Relaxed structures: amorphous Hf48Zr35Si17 oxynitride with 47% N

A learned potential made each cell by melting and quenching, and DFT then relaxed it at 0 K.

A cell of the glass, with its volume free (Hf18N28O32Si6Zr13), relaxed in r2SCAN+rVV10:
97
Lattice="10.6479 0 0 0 10.6479 0 0 0 10.6479" pbc="T T T"
N 3.842 7.677 0.347
O 10.231 1.127 0.639
Zr 9.041 2.762 0.561
N 4.998 4.084 0.692
Hf 1.733 8.154 0.883
O 0.199 3.749 0.953
N 6.606 6.314 1.043
Si 10.126 10.052 1.125
Zr 3.557 5.594 1.173
Zr 6.082 1.907 1.292
O 7.417 3.69 1.292
Hf 1.494 1.734 1.389
O 1.109 10.228 1.494
O 5.008 9.984 1.576
O 10.336 8.252 1.716
O 2.613 3.615 1.798
Zr 8.601 6.944 1.764
Hf 5.543 7.874 1.78
O 7.508 8.665 1.793
N 1.769 6.306 1.952
O 3.181 1.091 2.583
O 9.461 10.387 2.605
Zr 6.171 4.734 2.736
Hf 0.909 4.552 2.783
O 7.118 1.143 2.885
O 9.675 5.431 2.904
N 4.624 6.344 2.941
N 2.524 8.797 2.964
N 0.803 2.449 3.332
N 5.369 2.965 3.401
Hf 7.645 9.929 3.426
Hf 3.956 10.054 3.433
Hf 3.376 2.912 3.6
N 7.394 6.375 3.728
O 5.749 8.878 3.672
Zr 0.362 9.172 3.756
O 7.862 3.842 3.917
Hf 2.626 6.922 3.96
Si 8.6 5.267 4.16
N 2.396 4.775 4.291
N 0.716 7.37 4.546
O 8.897 8.882 4.694
Hf 5.715 7.085 4.902
Zr 7.188 2.201 5.098
Zr 0.571 1.83 5.247
O 7.279 0.145 5.267
O 3.845 7.942 5.273
N 0.78 10.411 5.344
O 4.28 0.005 5.429
N 2.889 2.286 5.55
O 9.454 5.384 5.516
O 5.15 5.323 5.642
O 9.248 2.199 5.653
Zr 2.507 4.255 6.316
Si 4.068 1.399 6.389
Zr 0.047 6.833 6.383
N 6.309 8.223 6.492
N 5.58 2.178 6.604
O 0.709 3.466 6.645
O 7.527 3.846 6.594
Hf 8.1 9.372 6.584
O 1.914 6.178 6.938
Si 0.804 9.791 6.95
Hf 4.125 9.203 6.963
O 2.164 8.897 7.224
Zr 9.427 3.876 7.25
Hf 5.69 4.286 7.269
N 10.12 8.689 7.269
N 8.02 0.395 7.839
N 3.625 0.662 7.887
N 0.73 0.498 8.025
N 3.707 4.387 8.017
O 4.411 7.396 8.034
N 10.033 5.685 8.08
Si 6.184 7.768 8.181
O 7.818 8.071 8.449
O 6.373 6.036 8.56
Zr 6.341 1.135 8.719
Hf 2.804 6.447 8.717
N 5.562 9.415 8.784
Si 2.185 0.696 8.911
Zr 9.52 0.684 9.114
O 6.042 3.324 9.093
Hf 9.668 7.769 9.229
N 9.47 3.186 9.268
Hf 3.831 3.237 9.795
N 1.043 7.131 9.77
Hf 0.15 5.075 9.94
O 2.417 9.929 9.856
N 2.178 1.978 10.044
O 2.441 4.922 10.104
Hf 6.953 5.024 10.247
N 9.638 9.557 10.236
Hf 4.324 9.824 10.314
O 4.827 1.254 10.38
N 7.548 1.375 10.488
N 9.038 6.02 10.597

A cell of the glass, with its volume free (Hf18N30O33Si7Zr14), relaxed in r2SCAN+rVV10:
102
Lattice="10.8602 0 0 0 10.8602 0 0 0 10.8602" pbc="T T T"
N 6.734 2.768 0.447
O 2.651 7.695 0.506
N 9.482 2.384 0.633
Hf 1.528 4.573 0.702
N 8.365 7.591 0.821
O 0.524 0.393 0.86
Si 4.089 0.758 1.004
O 0.135 6.053 1.007
Si 7.958 1.567 1.06
O 0.329 8.683 1.075
N 5.569 5.97 1.196
N 8.501 4.779 1.421
O 3.352 2.102 1.5
O 2.973 10.477 1.573
Zr 6.939 9.349 1.673
O 8.392 0.003 1.821
O 5.4 0.235 1.827
Hf 6.502 4.293 1.895
Hf 1.498 7.347 2.216
N 0.896 3.317 2.272
N 2.515 5.442 2.315
Zr 1.586 1.335 2.446
Zr 9.584 3.397 2.508
Zr 9.934 9.642 2.462
Hf 8.919 6.54 2.587
N 7.873 2.272 2.71
Zr 4.448 6.858 2.722
N 5.573 8.658 2.994
N 8.195 8.563 3.191
O 10.6 7.655 3.325
N 2.922 8.318 3.331
Hf 4.087 10.09 3.448
O 7.185 5.923 3.522
N 0.333 10.781 3.528
O 5.521 3.683 3.587
Si 1.463 4.653 3.565
N 10.439 4.923 3.92
O 2.692 0.793 4.143
Hf 6.676 2.075 4.267
O 5.164 0.749 4.527
Hf 6.902 7.798 4.538
N 1.823 6.073 4.748
N 4.877 6.7 4.731
N 1.607 3.479 4.9
Si 0.352 10.186 5.102
O 9.588 9.732 5.219
Zr 5.963 4.908 5.284
Si 10.786 3.938 5.362
O 8.675 6.859 5.43
Zr 10.747 6.921 5.378
Zr 3.068 7.71 5.409
O 1.088 8.705 5.476
O 4.253 9.414 5.491
O 10.021 2.543 5.59
N 7.426 3.428 5.596
N 7.467 0.775 5.79
Hf 2.239 1.503 6.061
O 7.071 9.162 6.102
Si 8.357 10.246 6.17
Hf 5.471 10.759 6.331
Zr 2.584 4.761 6.4
N 0.816 0.172 6.473
N 4.521 4.282 6.557
N 10.665 5.027 6.703
Zr 8.442 2.283 6.871
O 6.812 5.804 7.002
O 2.709 6.712 7.244
O 10.223 7.759 7.296
N 3.694 0.766 7.451
N 1.883 3.078 7.513
Zr 8.701 6.326 7.579
N 9.009 10.554 7.693
Hf 0.046 9.627 7.955
O 7.124 3.018 8.424
Hf 5.526 4.693 8.37
N 5.933 10.65 8.403
Hf 0.365 4.178 8.597
O 9.764 2.657 8.789
Si 4.225 10.536 8.786
O 8.093 7.708 8.977
Hf 2.861 2.214 9.128
N 3.3 9.194 9.105
O 1.036 0.182 9.219
O 4.86 6.469 9.216
Hf 7.694 9.814 9.24
Zr 2.928 7.195 9.274
N 4.502 3.291 9.406
N 9.717 5.439 9.381
O 0.91 8.224 9.384
Hf 6.017 1.805 9.636
O 1.768 5.385 9.615
O 7.09 5.219 9.653
O 9.772 9.647 9.903
Hf 10.139 0.975 10.134
N 4.102 0.695 10.187
O 1.262 2.937 10.213
Hf 8.509 3.88 10.227
N 7.858 0.674 10.34
Zr 9.974 7.401 10.401
Hf 6.503 6.913 10.53
O 6.262 8.941 10.618
Zr 1.776 9.686 10.706

A cell of the glass, with its volume free (Hf18N28O32Si6Zr13), relaxed in r2SCAN+rVV10:
97
Lattice="10.6559 0 0 0 10.6559 0 0 0 10.6559" pbc="T T T"
O 8.827 8.855 0.07
O 3.596 8.424 0.287
N 8.657 3.389 0.439
O 0.166 10.55 0.469
Hf 7.565 7.374 0.691
O 0.79 8.079 0.741
O 6.422 0.775 0.775
N 2.949 5.956 1.098
N 2.624 2.844 1.169
N 5.898 8.483 1.194
Zr 4.203 1.467 1.331
N 2.572 0.204 1.532
N 5.619 3.396 1.472
Zr 0.892 1.547 1.609
Hf 7.695 2.096 1.689
Hf 9.137 4.922 1.752
Hf 10.074 9.178 2.003
Zr 4.268 7.41 2.057
O 7.13 5.949 2.18
Zr 2.207 4.477 2.335
O 9.26 7.206 2.282
N 9.452 1.076 2.445
N 0.227 4.041 2.402
Zr 6.051 9.743 2.931
N 8.164 3.584 3.113
Hf 6.238 4.415 3.221
O 4.552 0.897 3.318
N 0.91 9.388 3.316
N 8.255 9.41 3.345
N 3.93 8.902 3.382
O 6.977 1 3.514
O 4.51 5.645 3.476
Hf 2.645 10.5 3.69
Si 8.54 0.392 3.784
O 1.254 1.73 3.75
O 6.061 7.789 3.831
O 2.167 6.336 3.905
Hf 9.976 2.811 3.982
Hf 8.054 7.339 4.078
O 2.826 3.965 4.443
Si 3.365 5.495 4.678
Hf 1.143 7.937 4.719
O 7.339 5.501 4.853
O 9.883 7.314 4.924
N 9.051 1.226 5.144
N 5.689 3.459 5.202
O 5.793 9.994 5.214
Hf 5.247 1.386 5.281
Hf 4.697 8.128 5.382
N 3.241 0.897 5.738
Zr 1.91 2.563 5.793
N 0.013 3.564 5.795
N 2.78 8.715 5.888
Si 6.892 4.399 5.986
O 7.752 8.132 5.986
N 3.84 6.153 6.148
O 0.397 9.422 6.065
O 0.97 6.684 6.567
O 8.011 3.557 6.766
Hf 9.667 8.208 6.843
Zr 9.37 1.978 6.991
Hf 6.833 9.689 7.009
O 0.703 1.304 7.079
O 6.233 1.096 7.162
Zr 1.95 10.304 7.163
O 6.392 5.313 7.286
O 5.344 8.311 7.305
Hf 0.479 4.859 7.421
N 2.422 3.699 7.514
Hf 2.579 7.357 7.609
N 8.748 9.919 7.605
Zr 4.458 4.822 7.755
O 9.44 6.419 7.956
N 9.809 3.819 8.565
O 3.148 9.085 8.584
N 0.466 8.848 8.721
Zr 8.044 5.11 8.87
N 4.023 6.54 8.893
O 2.189 0.623 9.143
O 6.265 9.919 9.068
N 8.694 1.439 9.219
N 1.508 5.93 9.186
Hf 6.45 1.219 9.27
Zr 2.438 2.6 9.448
O 6.395 3.654 9.355
Hf 9.578 10.158 9.416
Hf 5.084 8.267 9.492
O 6.67 6.9 9.614
N 3.823 4.28 9.774
N 4.555 1.888 9.916
Si 9.594 2.767 9.862
Zr 10.597 7.093 9.88
Si 2.989 5.758 10.087
O 0.481 2.421 10.352
Zr 2.021 9.58 10.442
Si 5.166 3.496 10.458
N 8.981 5.959 10.548

A cell of the glass, with its volume free (Hf19N30O33Si7Zr13), relaxed in r2SCAN+rVV10:
102
Lattice="10.8197 0 0 0 10.8197 0 0 0 10.8197" pbc="T T T"
O 3.389 0.509 0.178
Hf 6.664 3.872 0.225
N 4.997 7.366 0.228
Hf 1.684 8.018 0.238
O 6.29 9.758 0.282
O 0.966 0.753 0.364
Zr 9.973 2.12 0.371
O 2.507 3.473 0.866
N 7.509 5.885 0.879
Hf 4.103 2.373 1.019
O 8.304 3.177 1.139
O 2.06 6.121 1.099
N 8.445 8.516 1.243
O 3.276 8.989 1.159
N 9.179 0.506 1.443
Hf 6.524 7.75 1.584
N 0.709 9.014 1.617
N 0.012 3.67 1.667
Zr 4.081 5.597 1.703
O 10.248 6.425 1.754
Hf 2.141 10.477 2.024
N 5.293 3.71 2.105
Hf 9.03 4.737 2.236
O 3.178 1.535 2.71
Hf 9.932 8.509 2.723
Zr 1.482 2.875 2.907
Si 9.625 0.619 3.037
N 5.392 6.612 2.961
O 0.537 0.671 3.144
Hf 1.101 6.147 3.136
O 6.035 9.131 3.137
O 2.815 7.157 3.321
O 7.45 4.396 3.537
N 2.547 4.531 3.483
Si 6.064 3.44 3.615
O 3.211 9.971 3.637
O 8.065 7.418 4.028
Hf 4.301 8.231 3.993
N 9.316 10.054 3.998
N 6.191 1.785 4.105
N 9.149 1.872 4.097
N 10.206 5 4.16
N 0.167 7.599 4.248
Zr 7.377 9.458 4.622
Zr 4.113 0.687 4.729
Hf 6.45 6.093 4.714
O 0.894 2.513 4.86
Si 7.659 1.714 4.962
N 5.458 4.266 5.058
Hf 9.565 6.631 5.247
Hf 3.374 4.26 5.306
Hf 0.21 0.414 5.455
Zr 9.948 3.394 5.499
N 4.896 7.112 5.647
N 5.236 10.034 5.577
O 3.556 2.368 5.68
O 2.162 0.041 5.841
O 7.722 0.323 5.904
N 8.008 2.831 6.225
N 7.717 5.488 6.379
O 7.623 8.585 6.451
O 1.897 4.634 6.556
N 10.444 1.718 6.961
Hf 6.403 3.972 6.965
N 10.769 9.775 6.989
N 10.136 6.87 7.243
Si 4.225 7.075 7.221
N 2.559 7.548 7.239
Zr 1.889 9.602 7.448
Hf 6.05 9.69 7.403
O 10.435 4.27 7.486
Zr 8.511 1.303 7.716
N 4.643 5.439 7.834
Hf 1.208 6.13 7.786
O 6.39 2.004 7.88
Zr 1.2 2.858 7.929
Zr 9.223 8.661 7.907
Hf 8.851 5.407 8.2
N 5.084 8.143 8.352
O 7.764 10.25 8.478
O 1.936 0.963 8.554
O 4.059 2.842 8.622
O 4.896 0.108 8.708
Si 5.258 1.706 9.024
O 7.089 4.431 8.979
Si 3.844 4.472 9.076
N 2.172 4.713 9.097
N 7.985 7.116 9.066
Zr 6 6.447 9.474
N 2.223 9.453 9.59
O 8.818 1.405 9.702
O 0.431 2.909 9.745
O 0.588 6.771 9.834
O 9.724 9.009 9.848
Si 2.023 0.286 10.024
O 9.697 5.022 10.13
Zr 4.509 9.31 10.317
N 4.725 4.775 10.514
N 5.749 2.041 10.581
Hf 0.906 4.731 10.752
Hf 9.197 7.049 10.759
Zr 8.257 10.21 10.784

A cell of the glass, with its volume free (Hf18N28O32Si6Zr13), relaxed in r2SCAN+rVV10:
97
Lattice="10.6874 0 0 0 10.6874 0 0 0 10.6874" pbc="T T T"
O 4.777 5.085 0.2
Zr 9.328 6.548 0.153
O 10.313 2.431 0.432
Zr 3.028 3.689 0.591
O 4.547 2.189 0.69
Hf 3.083 0.675 0.831
O 7.862 4.82 0.793
Si 10.135 10.008 0.955
O 7.432 2.005 1.06
O 5.496 8.135 1.132
Hf 4.016 6.872 1.281
N 9.465 8.522 1.26
N 1.057 10.538 1.356
Zr 7.272 8.975 1.475
O 7.716 6.952 1.749
N 10.46 5.959 1.765
O 9.273 0.34 2.016
O 3.017 5.108 2.018
N 2.194 2.516 2.127
Hf 0.273 1.743 2.306
O 6.373 10.603 2.414
Zr 6.83 5.196 2.472
O 2.346 7.667 2.493
N 3.513 10.668 2.835
Hf 1.471 5.898 2.951
Zr 7.727 1.501 3.067
Hf 9.428 7.282 3.072
O 9.421 2.793 3.192
N 5.209 6.223 3.247
Zr 1.683 9.572 3.288
Si 5.106 10.613 3.489
O 7.96 8.694 3.738
O 6.93 3.475 3.837
Hf 3.053 1.88 3.888
N 5.206 1.551 3.996
O 8.005 5.916 3.996
N 1.144 0.822 4.063
O 10.556 8.77 4.149
N 10.628 6.133 4.425
N 5.261 9.282 4.507
Zr 9.535 4.413 4.606
Si 4.25 5.694 4.597
Hf 6.464 7.654 4.686
O 8.198 0.558 4.886
Si 5.707 2.91 4.892
O 0.874 3.586 4.948
N 2.551 5.855 4.868
N 4.345 3.976 4.952
O 2.279 8.826 5.176
Hf 9.041 9.364 5.543
N 4.887 6.806 5.798
Hf 1.032 7.226 5.837
Zr 0.513 1.593 5.882
O 2.7 2.053 5.958
O 9.478 2.769 6.027
Hf 4.044 9.002 6.106
Hf 2.47 4.208 6.243
N 6.374 2.372 6.351
O 8.941 5.113 6.442
N 7.371 8.329 6.521
N 10.005 7.91 6.814
N 9.904 0.065 6.934
N 4.254 0.153 6.967
Hf 8.25 1.42 7.009
O 0.997 5.454 7.187
Si 5.483 1.298 7.326
Si 4.911 6.513 7.472
N 1.132 2.631 7.738
Hf 10.128 4.035 7.735
Hf 8.34 6.616 7.671
O 2.002 7.968 7.66
N 3.688 5.312 7.901
N 4.835 8.178 8.02
Hf 2.833 1.375 8.069
N 6.381 5.838 8.059
N 6.726 0.52 8.219
O 4.636 2.339 8.409
Zr 0.086 9.044 8.383
Zr 6.668 9.128 8.54
N 1.651 10.471 8.606
N 9.204 2.355 8.652
Zr 5.396 4.396 9.046
Hf 1.909 6.222 9.044
N 9.233 5.147 9.183
Zr 3.3 9.049 9.181
O 8.164 7.902 9.269
Zr 0.226 1.417 9.412
O 6.738 3 9.564
O 0.213 7.369 9.594
O 9.961 10.315 10.009
O 2.24 1.958 10.087
O 1.712 4.61 10.117
N 4.331 10.521 10.143
Hf 6.068 1.171 10.348
N 2.992 7.429 10.312
Hf 8.556 3.306 10.424
O 7.074 10.056 10.485

A cell of the glass, with its volume free (Hf18N28O32Si6Zr13), relaxed in r2SCAN+rVV10:
97
Lattice="10.7493 0 0 0 10.7493 0 0 0 10.7493" pbc="T T T"
Zr 3.589 1.102 0.025
N 1.79 2.313 0.052
Hf 0.937 6.696 0.107
Hf 6.047 3.471 0.166
Zr 0.775 10.496 0.217
O 0.334 8.627 0.422
N 9.771 3.3 0.795
N 4.871 5.064 0.831
Hf 8.664 1.38 0.877
N 4.411 8.027 1.001
Si 0.509 2.559 1.106
O 2.503 5.972 1.066
Hf 6.419 9.135 1.055
O 8.488 8.673 1.343
N 4.378 2.26 1.523
Zr 3.083 3.958 1.482
O 10.694 1.086 1.715
N 2.379 10.677 1.659
O 7.37 0.216 1.791
O 7.072 2.796 1.841
O 10.704 6.427 2.272
O 6.509 7.397 2.271
O 1.145 3.324 2.426
Hf 4.749 6.389 2.428
Hf 3.527 9.221 2.491
Hf 9.995 4.462 2.661
N 8.215 5.345 2.704
Hf 5.845 1.447 2.801
Zr 8.475 7.336 2.831
N 5.302 10.025 2.987
N 3.361 4.545 3.4
Hf 1.344 0.5 3.477
O 9.029 2.761 3.711
O 3.436 7.518 3.679
Hf 7.325 4.066 3.992
O 10.408 10.408 4.021
O 5.688 5.46 4.143
Zr 0.573 6.778 4.315
O 7.339 8.591 4.342
N 5.599 2.859 4.363
Si 6.145 9.793 4.485
N 7.029 0.53 4.592
Si 4.588 4.262 4.581
N 0.022 4.852 4.606
N 2.542 10.046 4.562
Zr 9.053 0.946 4.798
Zr 1.847 3.832 4.942
N 9.61 7.617 4.884
N 1.523 1.872 4.965
Hf 3.428 8.401 5.566
O 7.955 4.728 5.71
Si 8.276 8.278 5.684
N 5.322 9.384 5.898
N 3.672 4.396 6.024
N 1.529 7.379 6.008
O 8.833 9.711 6.272
Zr 6.348 1.498 6.375
Hf 2.336 0.711 6.458
O 4.306 1.443 6.519
N 8.575 2.042 6.464
Hf 9.727 4.009 6.551
Hf 0.136 9.024 6.629
O 7.427 7.478 6.819
O 4.149 7.102 6.913
N 1.106 4.301 6.966
N 0.266 0.304 7.06
O 6.128 3.453 7.255
O 2.419 9.444 7.274
Zr 2.54 5.941 7.351
Zr 7.05 5.33 7.734
Hf 4.182 3.189 7.776
N 9.086 5.278 7.933
Zr 5.992 8.694 7.856
N 6.739 0.172 8.048
Zr 9.359 0.891 8.074
O 2.503 1.952 8.116
O 10.171 8.504 8.34
O 10.063 2.8 8.618
Zr 1.288 3.412 8.841
O 5.798 6.703 8.827
Si 2.779 8.941 8.827
N 3.309 4.714 8.942
O 4.379 8.957 8.964
N 2.276 7.374 9.269
Si 6.18 0.896 9.468
N 4.983 2.154 9.508
N 7.193 4.583 9.721
O 2.311 10.272 9.676
O 7.155 8.756 9.849
Hf 9.192 4.722 9.871
O 0.622 4.933 10.006
O 7.433 1.772 10.112
Hf 4.211 6.507 10.064
Hf 9.133 8.599 10.097
N 9.575 0.06 10.177
O 9.537 6.625 10.513
O 5.475 10.7 10.671
